Relaxed structures from a DFT study of these cases:
- an O vacancy with added N near the interface of amorphous Al2O3 on amorphous InGaZnO4
- an O vacancy near the interface of amorphous Al2O3 on amorphous InGaZnO4

They can include metastable forms and reference structures, such as a clean host or a free molecule. Learned potentials proposed many of the starting structures, and made any amorphous part.

A periodic cell (Al52Ga20In20NO157Zn20, charge +3), relaxed in r2SCAN:
270
Lattice="11 0 0 0 11 0 0 0 25.6374" pbc="T T T"
O 7.572 9.484 0.233
O 0.29 9.936 0.231
Ga 8.294 3.726 0.3
In 2.581 3.964 0.501
Zn 6.948 0.264 0.65
O 5.672 7.188 0.591
Zn 3.553 0.565 0.685
Ga 5.705 5.316 1.034
O 9.008 5.312 1.009
In 9.428 9.102 1.009
In 3.587 7.531 1.076
O 1.413 7.739 1.137
O 5.894 3.241 1.179
In 10.974 6.158 1.158
O 3.858 5.382 1.385
O 9.051 2.666 1.649
Zn 10.952 2.933 1.64
O 3.33 9.855 1.615
O 0.43 1.01 1.738
O 3.123 2.23 1.664
Zn 1.458 9.663 1.832
O 0.934 4.488 2.195
O 5.825 0.293 2.339
O 8.806 10.617 2.428
O 9.633 7.555 2.494
Ga 5.74 2.127 2.562
O 6.415 5.643 2.803
Zn 8.433 5.826 2.817
Ga 10.365 0.356 3.051
O 4.321 7.769 3.083
Ga 2.819 2.08 3.451
Zn 8.792 2.893 3.542
O 0.369 9.767 3.475
In 4.232 9.952 3.502
O 1.028 6.764 3.704
Zn 4.915 4.798 3.82
O 7.087 2.057 3.872
O 4.576 2.753 3.886
Ga 10.7 8.016 3.939
Ga 1.324 4.925 3.976
In 7.385 10.923 4.005
O 2.903 0.447 4.239
O 9.311 4.612 4.182
Zn 2.855 7.18 4.227
In 6.042 7.426 4.253
O 1.638 3.063 4.413
O 10.091 1.505 4.466
O 3.183 5.26 4.57
O 5.96 9.535 4.58
O 7.938 7.07 4.947
Zn 1.55 10.244 4.999
O 2.91 8.897 5.077
O 6.125 4.419 5.393
Ga 5.737 2.604 5.46
O 8.622 10.172 5.517
Zn 0.162 3.029 5.688
O 10.626 8.233 5.744
In 8.243 5.169 5.833
O 0.835 4.989 5.902
O 5.05 6.933 6.069
O 6.862 1.438 6.317
In 9.773 0.592 6.432
In 2.794 4.169 6.415
O 4.183 2.466 6.616
In 8.661 8.316 6.574
Zn 0.259 6.625 6.702
O 0.829 10.846 6.71
In 3.864 8.388 6.852
Zn 2.739 1.058 7.027
O 9.793 2.67 7.015
Zn 5.61 5.485 7.242
O 4.21 10.496 7.21
O 1.524 2.677 7.292
O 9.369 6.372 7.364
O 7.366 4.535 7.613
O 1.725 7.768 7.559
In 6.388 10.86 7.575
O 7.049 8.874 7.772
Ga 0.815 9.38 7.86
In 7.897 2.576 8.024
O 8.453 0.473 8.142
O 4.015 4.623 8.109
Ga 4.415 2.756 8.585
O 10.123 9.096 8.603
In 0.099 3.049 8.831
O 6.081 2.001 8.887
Zn 8.357 5.583 8.936
O 4.182 8.367 8.957
O 3.323 1.206 9.056
Ga 3.879 10.287 9.098
O 6.012 6.171 9.194
O 1.981 9.832 9.307
O 10.969 1.1 9.532
Zn 2.285 7.718 9.507
O 9.124 3.701 9.56
In 6.291 8.216 9.602
O 5.674 10.374 9.72
In 9.371 10.883 9.895
Zn 1.685 0.598 10.084
Ga 4.676 5.339 10.135
Ga 10.009 7.924 10.097
O 8.346 7.1 10.207
O 1.328 3.899 10.325
O 0.547 7.008 10.341
O 4.397 3.513 10.394
Zn 6.1 1.093 10.598
O 3.224 6.466 10.683
O 8.011 1.028 10.97
Ga 2.804 3.126 11.229
O 9.868 9.388 11.296
In 8.452 2.943 11.416
In 1.402 5.611 11.627
O 2.386 1.405 11.689
O 5.46 5.908 11.894
Zn 7.487 6.355 11.91
Ga 4.292 7.506 11.931
O 3.39 9.311 11.887
O 10.389 2.181 12.046
O 5.932 8.49 11.953
O 5.186 1.188 12.28
O 8.222 4.646 12.444
Zn 4.986 10.296 12.458
O 2.771 4.306 12.628
N 10.572 1.372 12.957
Ga 9.814 8.844 13.045
Ga 1.516 1.128 13.214
O 8.305 7.729 13.195
Zn 4.421 4.925 13.358
O 3.313 7.201 13.448
O 0.569 8.109 13.353
Ga 2.322 8.945 13.364
O 0.292 5.417 13.458
Ga 5.931 2.004 13.702
O 7.803 2.176 13.685
Ga 6.708 8.417 13.787
O 5.911 3.825 13.945
O 1.588 10.57 14.019
Al 7.77 4.06 14.07
O 6.253 10.164 14.094
O 1.014 2.524 14.269
Al 0.059 4 14.422
O 9.576 9.929 14.504
Al 0.573 6.796 14.555
In 9.239 1.04 14.851
O 9.403 3.71 14.913
O 7.493 5.55 15.042
O 3.15 9.082 15.115
O 5.76 7.556 15.219
Al 3.674 7.388 15.316
O 5.343 1.43 15.394
O 4.178 5.613 15.358
O 1.964 6.605 15.56
O 10.182 7.131 15.556
Al 6.162 10.885 15.702
O 3.079 3.311 15.839
Al 5.871 5.657 15.846
Al 2.023 10.274 15.794
Al 9.867 8.908 15.959
O 0.717 4.235 16.064
Al 2.539 4.981 16.093
Al 8.615 6.443 16.13
O 7.82 0.246 16.239
Al 1.415 2.45 16.152
O 2.237 0.92 16.294
O 8.226 8.244 16.335
O 10.545 1.845 16.42
O 0.464 9.563 16.412
Al 4.609 2.706 16.461
Al 9.7 3.437 16.778
O 5.76 4.058 16.788
O 5.513 9.687 16.8
Al 6.56 8.207 16.943
O 8.91 5.046 17.216
O 8.039 2.706 17.277
O 3.938 7.566 17.287
O 6.726 6.373 17.35
Al 7.266 4.239 17.683
O 2.72 10.066 17.651
Al 7.884 1.048 17.832
O 2.528 5.158 17.855
Al 4.19 9.211 17.868
O 4.279 1.868 17.955
O 1.532 2.537 18.063
Al 2.626 0.978 18.18
Al 0.953 9.505 18.151
Al 2.755 6.804 18.395
O 10.297 3.429 18.53
O 1.384 7.861 18.566
O 6.457 0.455 18.655
Al 10.898 1.734 18.74
Al 1.177 4.262 18.688
O 6.779 8.47 18.714
O 10.223 9.039 18.673
O 0.905 0.173 18.834
O 9.344 0.743 18.762
O 0.113 5.673 18.889
Al 7.221 6.761 19.17
Al 9.457 4.987 19.263
O 8.954 6.773 19.326
Al 10.707 7.368 19.31
O 7.48 4.676 19.366
Al 5.094 1.435 19.513
O 4.554 9.266 19.634
Al 9.477 10.248 19.715
Al 6.376 9.908 19.83
O 3.329 0.785 19.906
O 3.473 6.689 19.994
O 5.954 6.337 20.331
O 1.897 4.209 20.369
O 0.476 1.886 20.478
O 5.98 2.744 20.453
O 7.984 10.161 20.543
Al 0.996 0.162 20.753
Al 6.149 4.572 20.803
Al 4.866 7.703 20.782
O 2.028 9.689 20.823
O 5.563 0.286 20.905
O 9.791 4.663 20.98
O 0.11 7.408 21.032
Al 3.74 10.35 20.998
Al 2.965 5.434 21.113
O 10.443 10.382 21.125
Al 1.319 2.971 21.519
O 6.233 8.721 21.457
O 4.398 4.529 21.647
Al 6.604 1.615 21.826
Al 1.651 8.139 21.792
Al 0.081 5.737 21.869
O 3.633 8.312 21.996
O 8.263 2.317 22.241
O 1.861 6.273 22.197
Al 7.595 9.588 22.172
O 7.189 4.835 22.299
Al 8.856 4.158 22.406
O 2.716 2.433 22.514
O 1.03 0.443 22.553
O 0.492 3.981 22.665
O 3.866 10.908 22.784
Al 4.159 3.343 22.936
Al 10.615 10.234 22.905
O 7.003 0.089 23.027
O 9.073 9.062 23.015
O 5.614 2.358 23.138
O 9.807 5.903 23.135
Al 2.489 0.845 23.33
O 0.776 8.845 23.28
O 5.036 6.467 23.503
Al 4.162 7.939 23.628
Al 6.578 5.768 23.686
Al 9.296 7.44 23.776
Al 5.355 10.851 23.755
Al 8.71 1.705 23.863
O 10.012 0.533 24.196
O 9.318 3.518 24.191
O 7.589 7.161 24.192
O 5.383 9.139 24.238
Al 0.093 3.972 24.348
O 4.079 3.493 24.7
O 2.852 8.064 24.767
O 2.154 0.572 24.991
Al 5.729 2.657 25.025
Al 1.067 8.403 25.014
O 6.683 4.607 25.071
O 5.204 0.824 25.249
O 7.516 1.954 25.179
O 1.026 5.174 25.22
O 10.293 7.669 25.232
Al 6.572 8.233 25.185
O 0.575 2.613 25.364
Al 0.449 0.779 25.507

A periodic cell (Al52Ga20In20NO157Zn20, charge +2, net moment 1 μB), relaxed in r2SCAN:
270
Lattice="11 0 0 0 11 0 0 0 25.6374" pbc="T T T"
O 7.563 9.486 0.226
O 0.271 9.928 0.243
Ga 8.294 3.765 0.304
In 2.572 3.962 0.498
O 5.684 7.191 0.635
Zn 6.957 0.264 0.686
Zn 3.539 0.557 0.687
In 9.406 9.102 1.039
Ga 5.689 5.311 1.057
O 8.974 5.342 1.075
In 3.571 7.524 1.079
O 1.391 7.734 1.146
O 5.845 3.247 1.162
In 10.954 6.155 1.175
O 3.838 5.391 1.342
O 9.084 2.676 1.596
Zn 10.987 2.914 1.632
O 3.331 9.84 1.612
O 0.416 0.99 1.739
O 3.084 2.219 1.654
Zn 1.456 9.663 1.839
O 0.932 4.482 2.198
O 5.822 0.304 2.363
O 8.774 10.64 2.426
O 9.64 7.569 2.529
Ga 5.772 2.141 2.555
O 6.397 5.589 2.84
Zn 8.444 5.846 2.914
Ga 10.347 0.333 3.059
O 4.293 7.73 3.083
Ga 2.836 2.052 3.447
Zn 8.846 2.919 3.486
O 0.381 9.763 3.492
In 4.259 9.912 3.497
O 1.028 6.735 3.723
O 7.143 2.143 3.802
O 4.587 2.725 3.879
Zn 4.956 4.74 3.91
Ga 1.325 4.895 3.985
Ga 10.723 8.015 3.967
In 7.354 10.954 4.085
O 2.924 0.409 4.218
O 9.371 4.587 4.232
Zn 2.853 7.152 4.244
In 6.035 7.362 4.247
O 1.649 3.035 4.406
O 10.108 1.512 4.458
O 6.003 9.431 4.502
O 3.196 5.229 4.571
O 7.939 6.95 4.939
Zn 1.586 10.222 5.012
O 2.934 8.859 5.115
Ga 5.755 2.483 5.449
O 8.762 10.072 5.398
O 6.16 4.305 5.48
Zn 0.16 2.988 5.692
O 10.675 8.181 5.779
O 6.668 0.982 5.938
O 0.857 4.934 5.928
In 8.261 5.055 5.894
O 5.082 6.863 6.092
In 9.782 0.55 6.38
In 2.822 4.101 6.388
In 8.661 8.268 6.526
O 4.194 2.39 6.578
Zn 0.277 6.567 6.722
O 0.837 10.8 6.723
In 3.89 8.314 6.89
Zn 2.788 0.975 7.033
O 9.82 2.599 7.07
O 1.561 2.578 7.244
O 4.178 10.428 7.249
Zn 5.652 5.408 7.287
O 9.369 6.348 7.347
O 1.764 7.697 7.6
In 6.372 10.832 7.592
O 7.428 4.42 7.712
O 7.079 8.848 7.767
Ga 0.846 9.311 7.843
O 8.473 0.431 8.059
O 4.03 4.55 8.069
In 8.095 2.559 8.388
Ga 4.459 2.726 8.525
O 6.111 1.877 8.643
O 10.171 9.083 8.621
In 0.266 3.056 8.827
Zn 8.424 5.596 8.948
O 4.223 8.344 9.005
O 3.377 1.192 9.087
Ga 3.913 10.25 9.141
O 6.03 6.149 9.191
O 1.994 9.813 9.303
O 9.406 3.886 9.572
Zn 2.314 7.674 9.558
In 6.349 8.193 9.621
O 5.728 10.376 9.756
In 9.423 10.908 9.831
O 10.988 1.235 9.851
Zn 1.743 0.544 10.122
Ga 10.019 7.932 10.139
O 1.607 3.935 10.17
Ga 4.778 5.314 10.228
O 8.359 7.092 10.22
O 4.597 3.456 10.364
O 0.566 7.024 10.42
Zn 6.169 1.197 10.516
O 8.12 1.474 10.54
O 3.276 6.417 10.713
Ga 2.977 3.076 11.182
O 9.659 9.415 11.241
In 8.976 3.064 11.493
In 1.409 5.497 11.621
O 2.357 1.445 11.714
O 3.401 9.293 11.847
O 5.514 5.901 11.955
Zn 7.625 6.432 12.012
Ga 4.337 7.476 11.951
O 5.96 8.487 11.968
O 5.303 1.163 12.204
O 10.769 3.112 12.41
Zn 4.997 10.292 12.395
O 8.223 4.674 12.47
O 2.858 4.243 12.596
Ga 0.862 1.644 12.721
N 0.332 10.824 13.049
Ga 9.968 9.159 13.055
O 8.404 7.874 13.235
Ga 2.312 8.892 13.298
Zn 4.477 4.858 13.391
O 0.559 8.136 13.39
O 0.374 5.447 13.481
O 3.325 7.225 13.453
Ga 6.04 1.919 13.665
O 7.937 2.066 13.65
Ga 6.776 8.478 13.803
O 1.441 10.584 13.832
O 5.98 3.734 13.93
Al 10.996 3.853 14.144
Al 7.783 4.056 14.065
O 6.235 10.203 14.105
O 0.912 2.333 14.39
Al 0.544 6.802 14.571
O 9.457 10.017 14.64
O 9.38 3.684 14.93
O 7.475 5.567 15.036
O 3.093 9.165 15.035
In 9.225 1.101 15.056
O 5.756 7.602 15.224
O 4.174 5.636 15.33
Al 3.656 7.429 15.298
O 5.353 1.449 15.366
O 1.957 6.655 15.571
O 10.181 7.167 15.602
Al 6.13 10.903 15.723
O 3.075 3.343 15.814
Al 1.995 10.303 15.801
Al 5.855 5.698 15.855
O 0.652 4.214 15.984
Al 9.83 8.924 16.014
Al 1.432 2.458 16.098
Al 2.469 4.992 16.051
Al 8.608 6.468 16.105
O 7.757 0.267 16.325
O 2.257 0.927 16.292
Al 4.609 2.733 16.419
O 8.196 8.247 16.362
O 0.448 9.602 16.393
O 10.539 1.84 16.57
Al 9.813 3.551 16.743
O 5.766 4.078 16.765
O 5.476 9.708 16.816
Al 6.527 8.224 16.947
O 8.914 5.098 17.215
O 8.072 2.743 17.286
O 3.902 7.598 17.263
O 6.685 6.391 17.363
O 2.697 10.07 17.641
Al 7.279 4.26 17.659
O 2.479 5.177 17.819
Al 7.853 1.108 17.884
O 4.289 1.897 17.928
Al 4.165 9.226 17.883
O 1.545 2.559 18.042
Al 0.935 9.533 18.137
Al 2.623 1.018 18.159
Al 2.713 6.818 18.362
O 10.326 3.489 18.531
O 1.358 7.895 18.566
O 10.188 9.068 18.634
O 6.434 0.48 18.69
Al 10.878 1.753 18.659
Al 1.158 4.271 18.687
O 6.738 8.484 18.724
O 0.888 0.187 18.82
O 9.313 0.776 18.8
O 0.112 5.712 18.92
Al 7.198 6.771 19.168
Al 9.449 5.019 19.261
O 8.934 6.803 19.34
Al 10.684 7.401 19.313
O 7.464 4.704 19.352
Al 5.08 1.469 19.505
O 4.524 9.289 19.646
Al 9.451 10.267 19.711
Al 6.351 9.926 19.84
O 3.323 0.823 19.88
O 3.452 6.696 19.959
O 5.936 6.355 20.343
O 0.458 1.903 20.443
O 1.893 4.211 20.359
O 5.974 2.762 20.459
O 7.963 10.161 20.549
Al 0.965 0.186 20.737
Al 6.138 4.59 20.802
Al 4.834 7.72 20.772
O 2.029 9.727 20.84
O 5.529 0.31 20.914
O 9.766 4.683 20.979
O 0.088 7.449 21.036
Al 3.731 10.409 20.987
Al 2.946 5.448 21.093
O 10.431 10.375 21.115
Al 1.298 2.974 21.501
O 6.195 8.74 21.465
O 4.379 4.547 21.643
Al 6.585 1.624 21.837
Al 1.64 8.16 21.796
Al 0.055 5.759 21.856
O 3.601 8.267 22.006
O 1.829 6.275 22.176
Al 7.571 9.591 22.178
O 8.248 2.323 22.259
O 7.174 4.844 22.304
Al 8.845 4.171 22.411
O 0.997 0.473 22.543
O 2.699 2.438 22.503
O 0.465 3.981 22.653
O 3.843 10.909 22.786
Al 4.14 3.354 22.93
Al 10.597 10.243 22.9
O 6.97 0.086 23.028
O 9.056 9.071 23.014
O 5.599 2.374 23.138
O 9.785 5.921 23.127
Al 2.462 0.85 23.326
O 0.761 8.862 23.288
O 5.014 6.448 23.556
Al 4.137 7.919 23.638
Al 6.567 5.768 23.7
Al 9.277 7.453 23.782
Al 5.332 10.835 23.766
Al 8.699 1.718 23.883
O 9.995 0.534 24.201
O 9.31 3.533 24.202
O 7.569 7.172 24.188
Al 0.093 3.957 24.342
O 5.355 9.125 24.251
O 4.059 3.486 24.692
O 2.824 8.053 24.772
O 2.139 0.544 24.985
Al 5.709 2.645 25.025
Al 1.042 8.403 25.024
O 6.692 4.62 25.086
O 7.496 1.957 25.187
O 0.997 5.166 25.227
O 10.269 7.67 25.241
Al 6.555 8.23 25.201
O 5.19 0.816 25.253
O 0.584 2.595 25.346
Al 0.436 0.763 25.51

A periodic cell (Al52Ga20In20NO157Zn20, net moment 1 μB), relaxed in r2SCAN:
270
Lattice="11 0 0 0 11 0 0 0 25.6374" pbc="T T T"
O 7.589 9.496 0.234
O 0.289 9.937 0.244
Ga 8.291 3.755 0.318
In 2.573 3.97 0.499
O 5.7 7.188 0.617
Zn 6.949 0.259 0.72
Zn 3.558 0.565 0.704
O 8.98 5.342 1.047
Ga 5.698 5.311 1.067
In 3.59 7.539 1.087
O 1.408 7.74 1.127
In 9.428 9.123 1.076
O 5.865 3.243 1.173
In 10.961 6.163 1.163
O 3.845 5.404 1.319
O 3.084 2.232 1.644
O 9.068 2.679 1.623
O 3.351 9.83 1.595
Zn 10.972 2.912 1.657
O 0.393 0.989 1.758
Zn 1.477 9.666 1.848
O 0.932 4.489 2.171
O 5.807 0.317 2.351
O 9.656 7.548 2.516
O 8.791 10.616 2.511
Ga 5.797 2.142 2.582
O 6.411 5.588 2.837
Zn 8.448 5.825 2.903
Ga 10.367 0.337 3.132
O 4.339 7.74 3.083
Ga 2.846 2.068 3.444
Zn 8.865 2.882 3.539
O 0.398 9.748 3.482
In 4.296 9.931 3.487
O 1.082 6.75 3.672
O 7.15 2.12 3.84
O 4.597 2.73 3.887
Zn 4.981 4.753 3.939
Ga 1.326 4.907 3.963
Ga 10.747 7.988 3.953
O 2.918 0.406 4.165
O 9.356 4.594 4.214
In 7.42 10.983 4.222
Zn 2.899 7.162 4.269
In 6.073 7.391 4.281
O 1.627 3.042 4.365
O 10.091 1.494 4.535
O 6.041 9.464 4.499
O 3.201 5.229 4.551
O 7.96 6.979 4.989
Zn 1.597 10.216 5.005
O 2.98 8.887 5.1
Ga 5.725 2.491 5.501
O 6.156 4.306 5.499
O 8.78 10.156 5.606
Zn 0.119 2.96 5.656
O 10.693 8.175 5.744
O 0.827 4.954 5.877
In 8.282 5.061 5.911
O 6.677 1.033 6.039
O 5.051 6.867 6.083
In 2.782 4.143 6.377
O 4.123 2.426 6.569
In 8.713 8.3 6.626
In 9.799 0.564 6.7
Zn 0.299 6.588 6.726
O 0.895 10.824 6.719
In 3.931 8.373 6.9
Zn 2.719 0.986 7.032
O 9.726 2.683 7.065
O 1.504 2.638 7.211
Zn 5.635 5.434 7.3
O 9.399 6.33 7.345
O 4.194 10.471 7.287
O 1.801 7.718 7.56
O 7.394 4.48 7.736
In 6.408 10.89 7.725
O 7.002 8.866 7.766
Ga 0.841 9.318 7.824
O 3.976 4.59 8.098
O 8.448 0.479 8.384
In 8.01 2.607 8.43
O 10.136 8.983 8.434
Ga 4.334 2.747 8.528
O 5.998 1.942 8.648
In 0.2 3.155 8.772
Zn 8.405 5.68 8.935
O 4.198 8.386 9.032
O 3.266 1.223 9.062
O 5.967 6.161 9.216
Ga 3.854 10.292 9.165
O 1.946 9.822 9.316
O 10.93 1.192 9.443
Zn 2.258 7.726 9.533
O 9.385 4.006 9.579
In 6.3 8.227 9.618
O 5.613 10.465 9.901
Ga 9.978 8.047 10.032
Zn 1.613 0.605 10.051
Ga 4.656 5.3 10.171
O 8.309 7.192 10.204
O 1.464 3.909 10.254
O 4.436 3.437 10.392
O 0.492 7.065 10.356
In 9.384 0.355 10.493
Zn 5.933 1.397 10.558
O 7.859 1.808 10.621
O 3.19 6.442 10.673
Ga 2.82 3.043 11.278
O 9.802 9.461 11.289
In 8.795 3.383 11.477
In 1.367 5.578 11.568
O 2.246 1.36 11.696
O 5.402 5.903 11.901
Zn 7.398 6.478 11.909
Ga 4.249 7.5 11.916
O 3.363 9.283 11.86
O 5.912 8.464 11.973
O 5.117 1.234 12.275
Zn 4.988 10.323 12.295
O 10.437 2.789 12.52
O 2.771 4.301 12.602
O 8.114 4.854 12.599
N 10.234 1.264 12.671
Ga 9.81 8.831 13.028
Ga 1.098 1.077 13.089
O 8.269 7.778 13.218
O 0.539 8.053 13.318
Ga 2.279 8.953 13.34
Zn 4.364 4.955 13.395
O 0.261 5.337 13.386
O 3.299 7.208 13.455
Ga 5.859 2.043 13.703
O 7.702 2.218 13.711
Ga 6.665 8.457 13.801
O 5.826 3.859 14.028
O 1.51 10.557 13.96
Al 10.989 3.754 14.13
Al 7.7 4.053 14.13
O 6.216 10.203 14.065
O 1.122 2.416 14.309
Al 0.519 6.694 14.49
O 9.562 9.915 14.482
In 9.245 1.073 14.713
O 9.369 3.672 14.913
O 7.455 5.526 15.137
O 3.098 9.094 15.109
O 5.76 7.575 15.244
Al 3.603 7.394 15.313
O 5.315 1.447 15.409
O 4.134 5.642 15.396
O 1.902 6.596 15.528
O 10.161 7.124 15.505
Al 1.964 10.307 15.724
Al 6.157 10.914 15.677
O 3.079 3.334 15.87
Al 5.823 5.672 15.891
Al 9.865 8.903 15.911
O 0.646 4.193 15.962
Al 1.425 2.438 16.088
Al 2.44 4.966 16.066
Al 8.623 6.446 16.12
O 7.823 0.278 16.187
O 2.248 0.908 16.314
O 8.242 8.24 16.367
O 0.441 9.567 16.408
O 10.553 1.822 16.472
Al 4.602 2.732 16.465
Al 9.791 3.492 16.709
O 5.742 4.078 16.844
O 5.516 9.709 16.798
Al 6.564 8.223 16.939
O 8.938 5.088 17.241
O 8.073 2.744 17.27
O 3.896 7.583 17.28
O 6.686 6.398 17.393
Al 7.292 4.256 17.667
O 2.705 10.068 17.677
Al 7.905 1.077 17.774
O 2.458 5.176 17.831
Al 4.176 9.226 17.846
O 4.284 1.877 17.957
O 1.546 2.543 18.051
Al 0.947 9.516 18.134
Al 2.624 0.986 18.161
Al 2.723 6.809 18.38
O 10.329 3.465 18.513
O 6.484 0.484 18.645
Al 10.895 1.737 18.637
O 1.365 7.874 18.579
Al 1.153 4.251 18.694
O 6.78 8.495 18.719
O 10.22 9.056 18.7
O 0.891 0.174 18.83
O 9.332 0.76 18.755
O 0.118 5.694 18.952
Al 7.214 6.778 19.168
Al 9.456 5.001 19.253
Al 10.694 7.393 19.334
O 7.478 4.688 19.364
O 8.945 6.789 19.356
Al 5.108 1.455 19.495
O 4.551 9.28 19.627
Al 9.472 10.28 19.712
Al 6.38 9.934 19.81
O 3.324 0.809 19.903
O 3.47 6.686 19.972
O 5.953 6.353 20.342
O 0.465 1.901 20.442
O 1.906 4.201 20.367
O 5.983 2.755 20.461
O 7.98 10.175 20.547
Al 0.984 0.185 20.733
Al 6.156 4.585 20.796
Al 4.855 7.721 20.765
O 2.031 9.712 20.844
O 5.559 0.3 20.888
O 9.775 4.668 20.982
Al 3.74 10.386 20.979
Al 2.961 5.437 21.098
O 0.096 7.438 21.058
O 10.435 10.404 21.13
Al 1.309 2.962 21.505
O 6.218 8.734 21.459
O 4.397 4.539 21.643
Al 6.599 1.618 21.83
Al 1.649 8.154 21.802
Al 0.067 5.746 21.859
O 3.624 8.281 22
O 1.848 6.269 22.181
Al 7.587 9.592 22.167
O 8.259 2.317 22.258
O 7.185 4.841 22.305
Al 8.852 4.162 22.411
O 1.023 0.474 22.543
O 2.715 2.438 22.509
O 0.478 3.972 22.658
O 3.867 10.909 22.779
Al 4.158 3.349 22.931
Al 10.613 10.253 22.905
O 6.983 0.085 23.019
O 9.068 9.071 23.01
O 5.614 2.366 23.136
O 9.799 5.92 23.131
Al 2.486 0.848 23.331
O 0.775 8.868 23.29
O 5.029 6.451 23.531
Al 4.161 7.926 23.634
Al 6.578 5.768 23.702
Al 9.293 7.456 23.784
Al 5.35 10.838 23.766
Al 8.708 1.718 23.886
O 10.009 0.538 24.199
O 9.315 3.529 24.197
O 7.584 7.17 24.188
O 5.383 9.127 24.249
Al 0.095 3.954 24.346
O 4.071 3.485 24.691
O 2.845 8.063 24.761
O 2.153 0.559 24.991
Al 5.721 2.647 25.033
Al 1.059 8.412 25.027
O 6.691 4.611 25.08
O 5.198 0.819 25.246
O 7.507 1.952 25.189
O 1.005 5.172 25.208
O 10.28 7.686 25.241
Al 6.583 8.237 25.207
O 0.577 2.598 25.36
Al 0.449 0.769 25.53
